Relaxed crystal structures

LiIn2I3 (Pnma), relaxed in r2SCAN+rVV10:
{"group": "Pnma", "cell": {"a": 13.342, "b": 4.588, "c": 14.171}, "sites": [["Li", "4c", 0.2439, 0.25, 0.2021], ["In", "4c", -0.0042, 0.25, 0.6785], ["In", "4c", 0.3246, 0.25, 0.492], ["I", "4c", 0.0528, 0.25, 0.1307], ["I", "4c", 0.2147, 0.25, 0.8007], ["I", "4c", 0.3747, 0.25, 0.0552]]}

CaGa2I6 (R-3), relaxed in r2SCAN+rVV10:
{"group": "R-3", "cell": {"a": 7.367, "c": 23.166}, "sites": [["Ca", "3a", 0, 0, 0], ["Ga", "6c", 0, 0, 0.448], ["I", "18f", 0.3514, 0.34, 0.0785]]}

Li2SrI4 (Pnma), relaxed in r2SCAN+rVV10:
{"group": "Pnma", "cell": {"a": 14.084, "b": 4.386, "c": 14.86}, "sites": [["Sr", "4c", 0.1482, 0.25, 0.409], ["Li", "4c", 0.4212, 0.25, 0.5735], ["Li", "4c", 0.3537, 0.25, 0.2067], ["I", "4c", 0.2823, 0.25, 0.7546], ["I", "4c", 0.0305, 0.25, 0.6139], ["I", "4c", 0.4616, 0.25, 0.3744], ["I", "4c", 0.2391, 0.25, 0.0326]]}

LiIn2I3 (Pnma), relaxed in r2SCAN:
{"group": "Pnma", "cell": {"a": 13.564, "b": 4.652, "c": 14.413}, "sites": [["Li", "4c", 0.2437, 0.25, 0.2026], ["In", "4c", 0.0022, 0.25, 0.6774], ["In", "4c", 0.3292, 0.25, 0.4911], ["I", "4c", 0.0549, 0.25, 0.13], ["I", "4c", 0.2155, 0.25, 0.7996], ["I", "4c", 0.3726, 0.25, 0.0568]]}

Li2SnI6 (P-31c), relaxed in r2SCAN+rVV10:
{"group": "P-31c", "cell": {"a": 7.246, "c": 13.432}, "sites": [["Li", "2b", 0, 0, 0], ["Li", "2c", "1/3", "2/3", 0.25], ["Sn", "2d", "2/3", "1/3", 0.25], ["I", "12i", 0.3458, 0.0042, 0.1257]]}

Li2ZrI6 (P-31m), relaxed in r2SCAN+rVV10:
{"group": "P-31m", "cell": {"a": 7.201, "c": 6.817}, "sites": [["Li", "2c", "1/3", "2/3", 0], ["Zr", "1a", 0, 0, 0], ["I", "6k", 0.324, 0, 0.2457]]}

Li2ZrI6 (P-31c), no spin, relaxed in r2SCAN+rVV10:
{"group": "P-31c", "cell": {"a": 7.242, "c": 13.339}, "sites": [["Li", "2b", 0, 0, 0], ["Li", "2c", "1/3", "2/3", 0.25], ["Zr", "2d", "2/3", "1/3", 0.25], ["I", "12i", 0.3461, 0.0077, 0.126]]}
